Relaxed structures: amorphous SiO2/HfO2 with an oxide layer of 50% Sr and 50% Tb

Each slab has the added oxide between SiO2 below and HfO2 above. Learned potentials melted, quenched and relaxed it. DFT then relaxed only its middle, for up to 12 steps.

A slab (Hf24O106Si24Sr4Tb4), relaxed in r2SCAN:
162
Lattice="10.5 0 0 0 10.5 0 0 0 29" pbc="T T F"
O 3.287 2.171 5.14
O 3.533 9.895 5.084
O 1.272 0.677 5.173
O 3.229 7.18 5.433
O 9.991 2.781 5.527
Si 2.821 0.724 5.687
O 2.45 4.68 5.651
O 5.011 3.895 5.827
O 9.232 0.253 5.876
Si 0.002 1.269 5.934
O 7.404 2.807 5.983
Si 3.462 3.5 6.047
Si 3.416 8.642 6.114
Si 2.376 6.126 6.345
Si 8.826 3.444 6.455
O 0.836 6.633 6.507
O 8.62 5.064 6.553
Si 6.089 3.212 6.831
O 1.993 8.897 6.91
O 4.726 8.61 7.048
O 7.237 9.408 7.001
O 6.768 6.92 7.247
Si 8.752 9.887 7.175
O 3.221 0.674 7.293
O 9.786 8.64 7.348
Si 0.744 7.982 7.437
O 0.48 1.343 7.493
O 3.233 3.182 7.646
O 5.498 1.942 7.653
Si 7.53 5.58 7.669
Si 6.188 8.374 7.665
O 6.457 4.384 7.882
O 3.021 6.167 7.86
O 9.069 2.975 7.997
Si 3.953 1.817 8.195
O 8.807 0.345 8.495
Si 9.789 1.639 8.554
O 1.234 7.656 8.992
O 8.18 5.625 9.149
O 6.085 8.631 9.239
Si 2.578 6.756 9.308
O 3.901 1.599 9.773
O 10.038 1.869 10.103
O 3.774 7.612 10.067
O 2.171 5.545 10.261
Si 5.366 7.843 10.447
O 6.143 6.444 10.644
Si 7.676 5.846 10.668
O 1.6 2.996 10.905
O 8.816 6.901 11.111
Si 4.344 2.237 11.241
O 5.957 2.385 11.301
O 3.914 3.833 11.329
Si 2.397 4.344 11.309
Si 0.12 2.55 11.449
O 7.445 4.649 11.775
O 5.628 8.739 11.768
O 10.047 3.984 11.971
Sr 1.723 10.175 12.006
O 3.709 1.296 12.361
Si 6.829 3.189 12.422
O 9.963 9.039 12.388
Si 9.333 7.591 12.499
O 0.181 1.422 12.569
O 1.867 4.917 12.745
O 8.013 2.246 12.876
Si 0.266 4.828 13.172
O 10.126 6.334 13.229
O 7.827 7.677 13.226
Si 6.447 8.602 13.201
O 5.884 3.766 13.648
Tb 8.939 0.543 13.816
O 6.795 10.041 13.784
O 5.522 7.625 14.083
O 2.506 9.463 14.149
Tb 6.817 5.735 14.158
Sr 4.547 0.459 14.439
O 0.173 4.158 14.613
O 0.158 8.322 15.069
O 0.449 0.43 15.153
Si 1.221 9.489 15.204
Sr 3.767 7.436 15.618
Tb 4.297 3.762 15.741
O 8.221 5.764 15.709
O 8.513 1.702 15.759
O 5.619 5.517 16.031
O 5.497 1.971 16.075
Tb 0.138 2.485 16.069
Sr 0.009 6.243 16.11
O 2.671 5.407 16.336
O 2.488 2.459 16.369
O 2.073 9.158 16.602
Hf 7.103 1.729 17.182
Hf 7.199 5.694 17.371
O 9.831 4.005 17.556
O 6.165 10.373 17.691
O 6.909 3.709 17.815
O 6.302 7.527 17.751
O 8.701 0.218 18.036
O 4.138 3.804 18.036
O 8.857 7.314 18.015
O 3.757 7.332 18.09
O 3.434 0.265 18.305
Hf 2.678 2.178 18.309
Hf 2.755 5.478 18.313
Hf 7.583 9.011 18.354
O 0.747 1.583 18.462
O 1.229 6.825 18.522
Hf 2.497 8.925 18.495
O 1.696 3.928 19.12
O 6.377 1.85 19.351
Hf 10.219 3.74 19.425
Hf 5.13 0.254 19.516
Hf 10.015 0.358 19.5
Hf 5.531 3.698 19.529
O 6.409 5.575 19.463
O 0.828 9.241 19.458
Hf 5.226 7.255 19.566
Hf 10.128 7.37 19.563
O 6.332 9.031 19.894
O 3.936 2.1 20.037
O 9.432 5.513 20.045
O 3.907 5.598 20.044
O 8.935 9.04 20.043
O 9.192 2.121 20.093
O 3.833 8.979 20.077
O 5.089 0.306 21.694
O 10.341 0.296 21.709
O 5.09 3.803 21.695
O 10.343 3.798 21.711
O 5.091 7.305 21.691
O 10.342 7.3 21.712
O 2.562 0.3 21.89
O 7.815 0.309 21.901
O 2.565 3.803 21.893
O 7.816 3.806 21.9
O 2.562 7.303 21.888
O 7.819 7.308 21.9
Hf 3.682 2.053 22.176
Hf 8.933 2.056 22.195
Hf 3.681 5.555 22.175
Hf 8.933 5.556 22.196
Hf 3.681 9.053 22.173
Hf 8.933 9.059 22.194
Hf 1.1 0.299 23.288
Hf 6.341 0.308 23.283
Hf 1.102 3.8 23.29
Hf 6.343 3.807 23.283
Hf 1.101 7.301 23.29
Hf 6.343 7.308 23.28
O 5.05 5.56 23.649
O 5.05 9.057 23.647
O 2.252 2.05 23.707
O 10.31 2.05 23.664
O 5.051 2.06 23.651
O 7.493 2.059 23.718
O 10.305 5.548 23.668
O 2.248 5.554 23.708
O 7.49 5.558 23.712
O 2.249 9.048 23.708
O 7.49 9.059 23.713
O 10.306 9.056 23.667

A slab (Hf24O106Si24Sr4Tb4), relaxed in r2SCAN:
162
Lattice="10.5 0 0 0 10.5 0 0 0 29" pbc="T T F"
O 6.418 1.572 5.268
O 6.151 4.342 5.293
O 4.098 6.416 5.269
O 1.29 6.825 5.313
O 8.534 3.008 5.441
O 9.166 7.465 5.413
O 7.341 9.453 5.574
O 0.769 2.7 5.839
Si 6.956 3.012 5.837
O 6.619 6.899 5.845
O 4.811 10.078 5.833
O 10.021 4.987 5.902
Si 5.498 5.743 5.901
Si 6.309 0.128 6.027
Si 10.364 6.546 6.043
Si 2.75 7.057 6.008
Si 7.791 7.989 6.128
Si 9.867 3.431 6.248
O 2.774 8.665 6.239
O 2.642 0.963 6.298
Si 3.431 10.082 6.661
Si 2.055 2.389 6.796
O 3.116 3.634 6.816
O 5.06 5.32 7.407
O 2.64 6.227 7.402
O 6.863 2.955 7.47
O 6.517 0.387 7.612
O 10.346 6.828 7.654
O 8.091 8.083 7.735
O 9.66 3.035 7.823
Si 3.524 4.917 7.76
O 3.594 10.123 8.268
O 1.585 2.335 8.354
Si 6.589 1.735 8.497
Si 9.029 7.041 8.574
O 8.13 5.674 8.748
Si 0.18 2.723 9.055
O 3.761 7.725 9.325
O 5.227 1.93 9.386
O 3.541 4.989 9.398
Si 3.129 9.216 9.627
O 10.327 1.285 9.706
O 7.703 1.423 9.659
O 6.197 4.147 9.83
O 9.508 7.828 9.899
O 1.516 8.745 9.868
Si 7.095 5.469 10.006
Si 4.199 6.415 10.112
O 5.862 6.593 10.1
O 0.396 3.874 10.167
Si 5.479 2.948 10.626
Si 0.206 8.489 10.798
O 3.664 9.898 10.934
Si 0.07 1.02 11.28
Si 7.704 1.314 11.274
Tb 2.304 4.123 11.359
O 7.769 5.564 11.436
O 10.379 9.924 11.501
O 4.232 3.07 11.607
O 3.786 6.137 11.62
O 6.657 2.504 11.708
O 9.156 1.669 11.911
O 1.348 1.755 11.88
O 7.203 10.407 11.917
O 0.17 7.469 12.106
Tb 6.139 6.939 12.498
Sr 9.459 4.13 12.626
Sr 3.382 0.765 12.757
O 8.054 7.732 13.139
O 1.446 4.331 13.278
Si 9.61 7.4 13.385
Si 6.624 10.258 13.443
O 5.532 9.061 13.603
O 5.961 5.26 13.745
O 5.878 1.153 13.805
Hf 5.732 3.323 13.966
O 7.847 3.214 14.177
O 9.71 6.03 14.219
O 3.622 3.303 14.384
O 10.143 8.572 14.458
O 7.848 10.084 14.562
Si 2.075 3.749 14.657
O 2.918 10.195 14.994
O 1.163 2.475 15.217
Si 9.135 9.437 15.398
Sr 7.639 5.624 15.547
Hf 4.623 9.251 15.574
O 9.908 0.324 15.707
Tb 7.749 1.68 15.757
O 6.076 3.265 15.917
O 1.7 4.773 15.909
O 5.601 7.506 16.008
Hf 1.379 0.456 16.147
O 5.745 0.159 16.203
Sr 0.684 7.079 16.473
O 8.869 8.563 16.75
Hf 0.467 3.58 17.104
O 9.1 2.648 17.231
O 1.45 9.365 17.267
O 9.696 5.308 17.363
O 1.26 1.752 17.65
O 4.113 9.009 17.569
O 4.058 1.77 17.707
O 4.066 5.651 17.674
O 7.729 0.358 17.822
Tb 5.197 3.724 17.84
Hf 5.352 7.246 17.981
O 6.834 5.696 18.148
Hf 5.595 0.372 18.202
O 1.567 3.989 18.731
O 6.517 8.806 18.744
O 6.494 2.21 18.829
O 1.653 7.158 18.825
Hf 8.455 9.133 18.804
Hf 8.619 5.522 19.032
Hf 8.449 1.918 19.068
Hf 2.583 9.02 19.077
Hf 2.668 1.886 19.188
Hf 2.774 5.564 19.223
O 9.236 7.335 19.499
O 1.733 0.19 19.587
O 4.242 0.177 19.679
O 9.373 0.215 19.662
O 3.966 3.736 19.686
O 9.274 3.73 19.653
O 4.132 7.29 19.66
O 2.914 1.996 21.287
O 8.164 1.996 21.29
O 2.914 5.498 21.287
O 8.164 5.497 21.289
O 2.915 8.996 21.286
O 8.165 8.994 21.288
O 0.192 1.993 21.489
O 5.443 1.995 21.485
O 0.192 5.493 21.487
O 5.443 5.494 21.484
O 0.193 8.993 21.486
O 5.442 8.995 21.483
Hf 4.332 0.246 21.771
Hf 9.582 0.241 21.774
Hf 4.331 3.746 21.77
Hf 9.58 3.742 21.775
Hf 4.33 7.245 21.769
Hf 9.58 7.242 21.774
Hf 1.668 1.992 22.874
Hf 6.917 1.994 22.874
Hf 1.668 5.492 22.874
Hf 6.917 5.494 22.874
Hf 1.669 8.991 22.873
Hf 6.916 8.994 22.873
O 2.965 0.244 23.243
O 8.213 0.243 23.247
O 2.963 3.744 23.242
O 8.213 3.746 23.248
O 2.964 7.245 23.245
O 8.213 7.245 23.249
O 0.523 0.241 23.299
O 5.772 0.245 23.296
O 0.522 3.743 23.302
O 5.772 3.746 23.298
O 0.524 7.242 23.299
O 5.772 7.245 23.296

A slab (Hf24O106Si24Sr4Tb4), relaxed in r2SCAN:
162
Lattice="10.5 0 0 0 10.5 0 0 0 29" pbc="T T F"
O 2.559 4.74 5.203
O 4.433 6.752 5.217
O 5.259 4.156 5.273
O 10.474 4.151 5.54
O 2.59 8.597 5.65
Si 4.066 5.213 5.651
O 5.133 9.379 5.713
O 5.955 1.586 5.758
O 10.284 9.016 5.928
O 7.864 3.404 5.951
Si 6.244 3.152 6.137
Si 4.122 8.143 6.056
Si 1.242 4.993 6.155
O 0.971 6.608 6.186
O 7.634 10.082 6.214
Si 6.064 0.06 6.371
Si 1.165 8.214 6.357
Si 9.262 3.897 6.615
Si 8.955 9.348 6.853
O 3.843 5.244 7.25
O 9.126 5.378 7.257
O 8.441 7.936 7.427
O 5.896 3.523 7.683
O 1.379 4.453 7.706
O 4.256 7.725 7.654
O 9.848 2.943 7.83
O 5.434 0.229 7.871
O 1.408 8.662 7.89
O 6.817 6.023 8.031
Si 8.358 6.497 8.107
O 9.446 10.3 8.067
Si 3.867 6.323 8.444
Si 6.134 4.733 8.744
Si 0.545 3.571 8.804
O 3.16 0.093 8.868
O 7.423 1.396 9.216
Si 2.047 9.472 9.172
Si 4.713 0.323 9.27
O 2.486 6.274 9.255
Si 8.625 0.336 9.434
O 1.317 2.309 9.438
O 4.902 5.553 9.436
O 9.02 6.571 9.58
O 5.021 1.753 9.99
O 6.811 3.9 9.976
O 0.066 4.46 10.043
O 5.3 9.592 10.127
O 0.943 10.234 10.07
Si 6.554 2.282 10.309
O 2.693 8.51 10.292
O 8.008 9.558 10.297
O 9.561 1.232 10.413
Si 0.668 1.264 10.498
Si 9.957 5.811 10.672
Si 2.306 7.007 10.688
Si 6.554 9.06 11.002
O 0.709 6.849 11.054
O 6.505 7.494 11.312
O 6.92 2.161 11.854
O 3.196 6.502 11.899
O 1.079 1.726 11.967
O 9.267 5.606 12.065
Sr 9.158 8.213 12.493
O 6.367 9.661 12.492
Sr 7.367 4.424 12.964
Tb 4.786 7.785 12.972
O 3.075 2.789 13.233
O 3.331 9.339 13.174
Sr 1.887 5.163 13.41
Si 1.63 2.011 13.46
Tb 6.875 0.913 13.805
O 5.113 4.446 14.064
O 1.583 0.566 14.203
O 0.808 3.074 14.325
O 8.582 9.861 14.284
O 8.511 7.06 14.392
Si 4.135 3.212 14.465
Si 2.516 9.73 14.461
O 7.806 2.687 14.686
O 5.936 7.326 14.747
O 4.883 1.826 14.775
O 1.348 8.578 14.905
O 3.298 6.844 14.955
Hf 7.479 8.572 15.35
O 0.95 5.987 15.524
O 6.228 10.118 15.515
O 3.169 3.94 15.601
Si 1.954 7.263 15.749
O 3.304 9.974 15.819
Tb 5.035 5.819 15.989
Tb 9.299 6.08 16.105
Sr 10.388 10.38 16.236
O 9.746 3.951 16.279
Hf 1.196 3.606 16.449
Hf 4.781 0.593 16.57
Hf 7.979 2.963 16.604
O 7.187 5.028 16.587
O 8.732 8.289 16.909
O 1.186 1.803 17.098
O 6.219 2.122 17.175
O 2.018 7.569 17.328
O 8.849 1.322 17.381
O 3.72 1.926 17.641
O 5.855 7.147 17.753
O 1.007 4.402 18.322
O 9.104 6.186 18.322
O 5.213 10.132 18.28
Hf 6.966 5.511 18.599
O 5.423 4.348 18.735
O 10.25 9.722 18.798
O 2.376 10.069 18.758
Hf 2.084 1.452 18.931
O 8.375 3.949 18.868
Hf 5.402 2.405 19.005
Hf 9.045 8.175 18.984
Hf 2.027 8.252 19.209
Hf 8.905 0.809 19.305
Hf 5.712 8.556 19.255
O 7.646 9.58 19.344
Hf 10.016 4.82 19.496
O 7.203 1.806 19.839
O 0.179 1.926 19.791
O 0.308 7.185 19.824
O 3.852 7.745 19.779
O 7.288 7.141 19.857
O 3.683 2.083 19.969
O 2.056 0.516 21.479
O 5.554 0.517 21.479
O 9.057 0.517 21.479
O 2.054 5.767 21.477
O 5.556 5.768 21.477
O 9.057 5.767 21.476
O 2.056 3.042 21.671
O 5.556 3.043 21.673
O 9.053 3.043 21.671
O 2.055 8.294 21.669
O 5.555 8.294 21.672
O 9.055 8.293 21.671
Hf 0.304 1.927 21.961
Hf 3.805 1.927 21.962
Hf 7.304 1.928 21.962
Hf 0.304 7.178 21.959
Hf 3.804 7.179 21.959
Hf 7.304 7.179 21.96
Hf 2.056 4.513 23.06
Hf 5.556 4.514 23.061
Hf 9.055 4.514 23.06
Hf 2.055 9.763 23.061
Hf 5.556 9.764 23.062
Hf 9.056 9.763 23.062
O 0.306 0.558 23.436
O 3.805 0.557 23.437
O 7.305 0.556 23.436
O 0.304 5.808 23.434
O 3.804 5.808 23.434
O 7.307 5.807 23.433
O 0.304 3.366 23.483
O 3.805 3.367 23.486
O 7.304 3.366 23.489
O 0.305 8.616 23.485
O 3.804 8.616 23.486
O 7.306 8.615 23.488

A slab (Hf24O106Si24Sr4Tb4), relaxed in r2SCAN:
162
Lattice="10.5 0 0 0 10.5 0 0 0 29" pbc="T T F"
O 8.712 0.802 5.169
O 3.571 0.845 5.336
O 0.924 1.578 5.284
O 3.072 6.178 5.325
O 9.361 3.34 5.411
O 2.744 3.464 5.425
O 8.337 8.736 5.61
O 6.132 10.405 5.567
Si 9.87 1.815 5.748
O 0.664 5.128 5.732
O 8.807 6.131 5.82
O 4.128 8.732 5.795
Si 2.43 1.911 5.853
Si 7.721 10.218 5.912
Si 2.249 4.91 5.973
Si 4.583 10.281 6.094
Si 9.651 4.77 6.154
Si 3.612 7.319 6.381
Si 8.448 7.494 6.651
O 4.711 6.505 7.259
O 7.008 7.413 7.344
O 9.931 1.533 7.352
O 2.352 7.602 7.391
O 2.51 1.845 7.48
O 7.852 10.403 7.525
O 2.392 4.998 7.598
O 4.439 0.126 7.697
O 9.295 4.494 7.727
O 9.434 7.773 7.928
O 7.606 2.42 8.021
O 6.715 4.896 8.109
Si 6.062 6.389 8.119
Si 8.604 1.15 8.206
Si 2.115 6.365 8.429
Si 3.667 1.329 8.498
Si 7.96 3.932 8.479
O 4.771 2.489 8.874
O 0.59 6.282 8.929
Si 9.891 7.227 9.379
O 5.814 6.819 9.65
O 9.032 0.889 9.726
O 2.98 6.049 9.711
O 2.954 1.138 9.902
Tb 2.656 3.849 9.916
O 7.435 3.608 10.034
Si 5.841 3.019 10.139
O 8.71 6.421 10.179
O 4.982 4.41 10.43
O 10.382 8.335 10.439
O 0.55 3.865 10.485
Si 5.38 5.915 10.918
Si 9.499 0.782 11.271
O 5.733 1.938 11.28
O 0.495 0.098 11.413
O 4.335 9.277 11.465
Si 8.258 6.136 11.726
Si 0.627 8.99 11.734
O 6.712 5.681 11.846
O 4.256 6.572 11.837
Tb 3.945 0.876 11.919
O 3.105 3.243 11.908
Si 10.288 3.704 11.852
O 9.498 2.254 11.972
O 2.025 8.244 11.954
O 8.46 10.249 12.007
Si 3.652 8.047 12.161
O 9.214 4.92 12.286
O 8.216 7.5 12.664
O 10.294 8.82 13.143
Si 8.668 9.047 13.096
O 0.804 3.691 13.158
Si 2.363 3.129 13.331
O 2.449 1.534 13.63
O 3.886 7.957 13.802
O 4.925 10.473 13.933
O 3.157 3.931 14.502
O 7.9 9.453 14.462
O 7.129 2.243 14.756
Si 4.149 9.257 14.751
Sr 9.439 3.398 14.965
Tb 5.339 3.64 15.181
Hf 6.462 0.493 15.281
O 2.74 9.597 15.404
Sr 7.174 7.222 15.546
Sr 2.443 6.123 15.627
O 10.461 5.486 15.694
O 5.353 8.958 15.83
Tb 2.535 1.233 15.884
O 4.835 1.698 15.937
O 5.281 5.646 15.896
O 0.653 2.364 16.075
O 6.53 0.288 17.343
O 6.295 3.714 17.509
O 9.028 3.693 17.531
O 8.859 7.127 17.459
Sr 10.498 9 17.477
O 1.357 0.46 17.595
O 9.178 0.549 17.632
O 3.796 3.621 17.593
Hf 10.175 5.504 17.619
O 3.843 7.319 17.657
O 3.954 0.241 17.827
O 6.327 7.264 17.77
O 1.245 6.764 17.883
Hf 5.211 1.968 18.032
Hf 0.04 2.068 17.989
Hf 5.177 5.526 17.962
Hf 5.175 9.009 17.986
O 1 4.096 18.325
Hf 7.953 0.265 19.166
Hf 7.8 3.735 19.17
Hf 7.831 7.302 19.22
Hf 2.583 7.385 19.239
Hf 2.498 0.203 19.264
Hf 2.632 3.616 19.271
O 6.645 9.141 19.337
O 6.703 1.959 19.377
O 6.607 5.437 19.407
O 1.458 9.01 19.383
O 1.448 1.951 19.544
O 3.691 5.48 19.585
O 9.165 5.534 19.614
O 9.113 8.986 19.642
O 3.99 2.022 19.692
O 9.196 2.091 19.709
O 3.974 8.957 19.69
O 2.771 3.749 21.343
O 8.026 3.767 21.342
O 2.777 7.238 21.348
O 8.029 7.267 21.341
O 2.771 0.261 21.352
O 8.023 0.256 21.35
O 5.295 0.259 21.546
O 0.048 3.76 21.544
O 5.3 3.758 21.53
O 0.056 7.261 21.541
O 5.302 7.255 21.532
O 0.05 0.258 21.556
Hf 4.179 2.01 21.832
Hf 9.437 2.01 21.835
Hf 4.181 5.505 21.826
Hf 9.436 5.513 21.828
Hf 4.188 9.004 21.83
Hf 9.436 9.008 21.839
Hf 1.521 0.256 22.94
Hf 6.768 0.26 22.93
Hf 1.52 3.756 22.931
Hf 6.765 3.762 22.922
Hf 1.52 7.252 22.933
Hf 6.77 7.258 22.923
O 2.81 2.009 23.308
O 8.056 2.016 23.297
O 2.81 5.496 23.302
O 8.057 5.517 23.293
O 2.812 9 23.297
O 8.06 9.009 23.306
O 0.369 2.011 23.365
O 5.617 2.015 23.355
O 0.367 5.511 23.36
O 5.615 5.509 23.352
O 0.371 9.002 23.37
O 5.621 9.006 23.354

A slab (Hf24O106Si24Sr4Tb4), relaxed in r2SCAN:
162
Lattice="10.5 0 0 0 10.5 0 0 0 29" pbc="T T F"
O 4.519 5.859 5.069
O 6.736 7.377 5.208
O 4.384 8.617 5.171
O 4.951 3.143 5.404
O 8.844 5.83 5.546
O 5.227 0.574 5.606
Si 5.155 7.275 5.592
O 8.979 3.137 5.745
O 2.621 10.382 5.858
O 0.638 4.596 6.003
Si 4.517 4.554 6.06
Si 8.043 7.101 6.143
Si 4.161 9.939 6.077
O 9.036 8.365 6.205
O 8.569 0.456 6.252
O 1.422 2.11 6.313
Si 9.541 4.578 6.262
Si 5.426 1.963 6.421
Si 8.461 1.982 6.767
O 3.075 4.313 6.754
Si 1.598 0.597 6.894
Si 1.624 3.633 6.867
O 6.899 2.22 6.986
Si 9.264 9.726 7.041
O 0.322 10.137 7.086
O 5.689 4.797 7.167
O 5.017 7.252 7.219
O 7.51 6.721 7.641
O 4.37 9.854 7.717
O 4.508 1.939 7.775
O 9.303 4.631 7.896
Si 6.006 6.187 7.939
O 9.339 2.092 8.148
O 2.257 0.732 8.372
O 1.1 3.578 8.42
O 8.564 9.489 8.509
Si 3.866 0.668 8.558
Si 10.008 3.449 8.78
O 5.631 6.035 9.506
O 4.484 0.728 10.035
Si 8.871 9.641 10.1
O 10.294 10.452 10.183
Sr 7.028 2.258 10.429
O 9.73 3.43 10.37
O 7.637 0.027 10.702
O 8.76 8.264 10.88
Si 5.111 5.514 10.972
O 2.327 10.228 10.982
O 5.367 3.954 11.201
O 3.554 5.818 11.327
Si 3.873 0.004 11.423
Si 0.839 0.201 11.383
O 1.394 4.356 11.613
O 0.752 1.776 11.788
Si 0.159 3.297 11.79
O 4.707 9.189 11.763
Tb 6.893 8.786 11.94
O 5.993 6.438 12.039
O 1.363 7.032 12.041
Si 2.186 5.65 12.189
O 3.925 1.092 12.586
O 0.427 9.681 12.587
O 6.744 1.943 12.737
O 9.769 3.635 13.051
Si 1.042 8.257 13.097
Tb 4.814 2.918 13.194
Si 6.612 6.121 13.545
O 7.849 7.215 13.522
O 6.859 4.563 13.737
O 2.552 5.292 13.784
O 6.704 9.971 13.775
O 2.303 8.456 14.036
Si 6.859 1.036 14.075
O 10.391 7.629 14.056
Sr 4.445 9.204 14.527
O 5.652 6.712 14.695
O 3.044 2.848 14.773
Si 8.94 7.463 14.774
O 8.229 1.406 14.871
Tb 8.642 3.857 14.873
O 5.594 1.634 14.969
Si 2.616 4.345 15.15
O 9.038 6.039 15.514
O 8.682 8.87 15.551
Sr 1.517 7.214 15.945
Hf 9.505 0.258 16.093
O 1.277 4.583 16.061
O 3.867 4.817 16.092
O 10.272 2.202 16.263
Tb 4.118 1.923 16.602
O 6.931 4.6 16.611
Hf 5.352 6.069 16.597
O 4.031 7.577 16.564
O 3.894 10.321 16.672
O 0.564 9.722 16.782
Hf 0.432 3.497 17.625
O 8.595 0.294 17.831
O 6.23 7.606 17.976
O 5.761 2.294 18.143
O 2.139 2.544 18.071
Hf 3.934 8.915 18.088
O 2.118 7.796 18.186
O 8.96 3.054 18.327
Hf 7.056 3.862 18.419
O 9.296 8.091 18.392
O 5.189 5.179 18.631
O 0.129 5.299 18.73
Hf 0.704 9.097 18.678
Hf 7.52 9.199 18.655
O 5.568 10 18.842
O 2.588 10.157 19.103
O 7.666 5.405 19.604
Sr 2.404 5.922 19.631
O 0.223 0.264 19.706
Hf 9.117 1.491 19.727
Hf 9.384 6.551 19.696
Hf 2.071 1.438 19.807
Hf 5.916 6.639 19.783
Hf 5.787 1.222 19.854
O 7.63 0.107 20.113
O 4.209 7.69 20.07
O 0.43 2.677 20.234
O 3.964 2.154 20.282
O 7.318 2.619 20.274
O 0.459 7.722 20.305
O 7.519 7.9 20.273
O 2.239 1.347 21.932
O 5.731 1.345 21.933
O 9.226 1.345 21.934
O 2.235 6.603 21.907
O 5.729 6.598 21.911
O 9.227 6.6 21.908
O 2.235 3.873 22.117
O 5.731 3.871 22.127
O 9.232 3.87 22.122
O 2.238 9.13 22.105
O 5.74 9.128 22.108
O 9.235 9.128 22.106
Hf 0.484 2.759 22.415
Hf 3.983 2.755 22.419
Hf 7.48 2.757 22.42
Hf 0.486 8.013 22.385
Hf 3.987 8.011 22.387
Hf 7.486 8.01 22.39
Hf 2.238 0.089 23.509
Hf 5.738 0.089 23.512
Hf 9.236 0.089 23.511
Hf 2.235 5.351 23.496
Hf 5.731 5.351 23.503
Hf 9.233 5.351 23.498
O 0.485 1.384 23.884
O 3.985 1.383 23.893
O 7.48 1.385 23.895
O 0.485 4.204 23.932
O 3.98 4.201 23.939
O 7.483 4.204 23.938
O 0.482 6.643 23.857
O 3.981 6.643 23.864
O 7.48 6.644 23.866
O 0.487 9.441 23.923
O 3.989 9.439 23.923
O 7.49 9.44 23.929

A slab (Hf24O106Si24Sr4Tb4), relaxed in r2SCAN:
162
Lattice="10.5 0 0 0 10.5 0 0 0 29" pbc="T T F"
O 7.79 6.24 5.233
O 10.41 6.859 5.223
O 4.939 6.402 5.285
O 6.233 4.165 5.458
O 9.533 4.225 5.563
O 2.525 7.428 5.608
O 0.733 9.463 5.594
O 2.498 0.951 5.773
Si 6.339 5.727 5.788
Si 9.263 5.832 5.816
O 10.414 1.648 5.88
O 7.831 2.153 5.855
Si 0.988 7.881 5.943
O 5.089 1.95 6.017
Si 1.001 0.464 6.221
Si 6.422 2.822 6.326
Si 9.294 2.764 6.289
Si 3.802 6.824 6.4
Si 3.625 1.691 6.685
O 2.949 3.075 7.171
O 3.467 5.588 7.433
O 6.349 5.993 7.395
O 9.305 6.053 7.44
O 4.55 7.909 7.365
O 0.857 7.606 7.546
O 0.977 0.293 7.827
O 1.061 4.887 7.783
O 3.947 0.714 7.918
O 9.174 3.035 7.913
O 6.599 3.22 7.913
O 7.126 8.416 7.87
Si 2.572 4.368 8.046
Si 5.906 7.375 8.1
Si 0.24 6.236 8.176
O 9.079 9.995 8.558
O 6.504 0.295 8.663
Si 7.905 3.385 8.89
Si 7.565 9.588 8.889
Si 4.971 0.488 9.095
Si 0.08 10.402 9.143
O 2.973 4.274 9.613
O 7.974 4.878 9.606
O 0.032 6.262 9.743
O 5.681 7.171 9.692
O 0.656 9.031 9.906
O 4.467 9.67 9.889
O 4.867 1.753 10.074
O 0.103 1.071 10.208
O 7.723 2.431 10.23
O 7.385 9.081 10.431
Si 6.401 7.897 10.951
Si 2.772 4.279 11.247
Si 7.843 5.311 11.169
Si 0.244 5.72 11.233
O 1.102 4.365 11.346
Si 1.132 8.574 11.369
Si 4.083 9.39 11.431
O 2.735 8.554 11.52
Si 4.493 1.78 11.635
O 7.343 6.778 11.614
Si 7.31 2.675 11.817
O 3.28 2.808 11.769
O 6.921 4.259 11.942
O 9.321 5.284 11.88
O 0.68 7.105 11.966
O 5.323 8.493 12.024
O 3.967 0.328 12.176
O 3.291 5.385 12.236
Tb 10.489 1.551 12.326
O 5.922 2 12.381
O 0.52 9.646 12.425
O 8.515 2.306 12.778
O 1.242 2.481 13.748
Si 0.702 9.685 14.097
O 10.043 0.355 14.335
Sr 9.166 6.432 14.335
O 2.185 10.141 14.375
Tb 2.798 5.152 14.489
O 3.784 3.232 14.805
O 7.614 8.328 14.865
O 0.027 8.454 14.86
Hf 2.635 1.62 14.971
O 0.685 5.337 15.295
Sr 5.235 8.563 15.297
Sr 6.056 2.821 15.495
Sr 9.948 3.117 15.548
O 4.253 6.369 15.463
Hf 8.812 9.646 15.528
O 7.885 4.865 15.641
O 4.276 0.681 15.828
O 7.684 0.686 15.959
O 1.453 1.789 16.51
O 5.956 4.299 17.537
O 2.494 4.484 17.542
Hf 7.727 5.455 17.54
O 2.452 7.323 17.473
O 9.528 9.678 17.478
O 9.507 4.323 17.645
Tb 0.729 5.89 17.577
O 5.878 9.634 17.604
O 9.401 1.697 17.743
Tb 4.245 5.912 17.656
Hf 4.31 0.48 17.825
O 6.019 1.714 17.754
O 9.096 6.997 17.837
O 2.439 10.077 17.802
Hf 0.668 0.623 17.982
O 6.357 6.96 17.97
Hf 7.663 0.607 18.067
O 3.927 2.095 18.964
Hf 2.452 8.432 19.109
Hf 5.895 3.195 19.204
Hf 9.492 3.173 19.246
Hf 2.451 3.465 19.227
Hf 5.817 8.417 19.238
Hf 9.601 8.407 19.194
O 0.885 2.072 19.287
O 0.738 7.344 19.395
O 4.152 7.343 19.406
O 7.696 2.007 19.545
O 7.687 4.573 19.565
O 7.729 9.549 19.564
O 0.577 9.856 19.635
O 4.285 9.856 19.65
O 4.247 4.523 19.697
O 0.681 4.566 19.683
O 2.455 3.396 21.326
O 5.953 3.395 21.325
O 9.454 3.396 21.327
O 2.452 8.646 21.327
O 5.955 8.646 21.329
O 9.454 8.646 21.329
O 2.455 0.671 21.521
O 5.957 0.67 21.521
O 9.454 0.67 21.526
O 2.458 5.921 21.519
O 5.954 5.921 21.522
O 9.455 5.919 21.525
Hf 0.706 4.807 21.81
Hf 4.205 4.807 21.81
Hf 7.703 4.807 21.81
Hf 0.705 10.056 21.813
Hf 4.205 10.058 21.81
Hf 7.704 10.057 21.815
Hf 2.456 2.143 22.909
Hf 5.956 2.142 22.909
Hf 9.455 2.142 22.91
Hf 2.456 7.391 22.909
Hf 5.954 7.392 22.911
Hf 9.456 7.391 22.911
O 0.706 0.994 23.336
O 4.206 0.995 23.335
O 7.704 0.994 23.34
O 0.706 3.433 23.28
O 4.205 3.435 23.282
O 7.701 3.434 23.281
O 0.708 6.242 23.335
O 4.206 6.244 23.338
O 7.703 6.245 23.335
O 0.705 8.681 23.284
O 4.201 8.685 23.281
O 7.704 8.684 23.286
